Relaxed point defects in GeSe (R3m)

Each is one defect in a periodic cell, named by the atoms that it adds and removes. Nearby atoms may have rearranged, and its site needn't be the most stable one. Unless it was free, the lattice is the bulk crystal's, which may come from another functional.

One Se vacancy (Ge32Se31), relaxed in r2SCAN+D4:
63
Lattice="-7.8157 -4.5124 7.0247 0 9.0248 7.0247 -7.8157 4.5124 -7.0247" pbc="T T T"
Ge -6.333 5.369 -2.967
Se -4.139 4.461 -2.096
Se -6.022 7.723 -2.096
Ge -6.066 3.862 -0.517
Ge -7.504 6.354 -0.517
Ge -7.83 0.023 0.048
Ge -3.897 0.02 0.038
Ge -1.931 3.352 0.043
Ge -11.711 6.745 0.048
Ge -9.747 10.153 0.038
Ge -5.878 10.19 0.043
Ge -9.79 3.373 0.083
Se -11.774 2.228 1.211
Se -5.758 5.701 1.181
Se -7.99 2.167 1.537
Se -9.934 5.535 1.537
Se -3.667 2.135 1.589
Se -7.801 9.295 1.589
Ge -9.635 1.249 3.318
Ge -11.552 4.569 3.318
Ge -2.075 1.198 3.354
Ge -7.816 11.142 3.354
Ge -5.87 1.15 3.516
Ge -0.05 4.48 3.489
Ge -7.73 4.562 3.531
Ge -3.911 4.567 3.511
Ge -9.756 7.88 3.516
Ge -5.817 7.867 3.511
Ge -3.961 11.254 3.489
Se -9.692 3.43 4.729
Se -2.03 3.419 4.75
Se -5.87 10.07 4.75
Se -7.839 0.021 4.784
Se -3.911 0.019 4.782
Se -11.718 6.739 4.784
Se -9.756 10.141 4.782
Se -5.838 3.388 4.904
Se -7.801 6.788 4.904
Se -3.854 6.8 4.912
Ge -5.856 -1.097 6.89
Ge -11.694 9.015 6.89
Ge -11.615 2.32 7.001
Ge -7.794 2.285 6.986
Ge -9.734 5.646 6.986
Ge -5.848 5.649 7.028
Se -7.742 -2.246 8.241
Se -13.632 7.956 8.241
Se -5.892 1.147 8.294
Se -7.8 4.522 8.341
Se -9.769 7.862 8.294
Se -1.958 7.895 8.272
Se -9.74 1.127 8.38
Se -11.71 4.539 8.38
Se -3.904 4.511 8.381
Se -5.862 7.902 8.381
Ge -9.766 3.387 10.539
Ge -5.856 3.357 10.481
Ge -7.837 6.788 10.481
Ge -3.909 6.769 10.478
Se -7.805 2.226 11.838
Se -5.869 5.637 11.8
Se -9.791 5.666 11.838
Ge -7.787 4.529 13.938
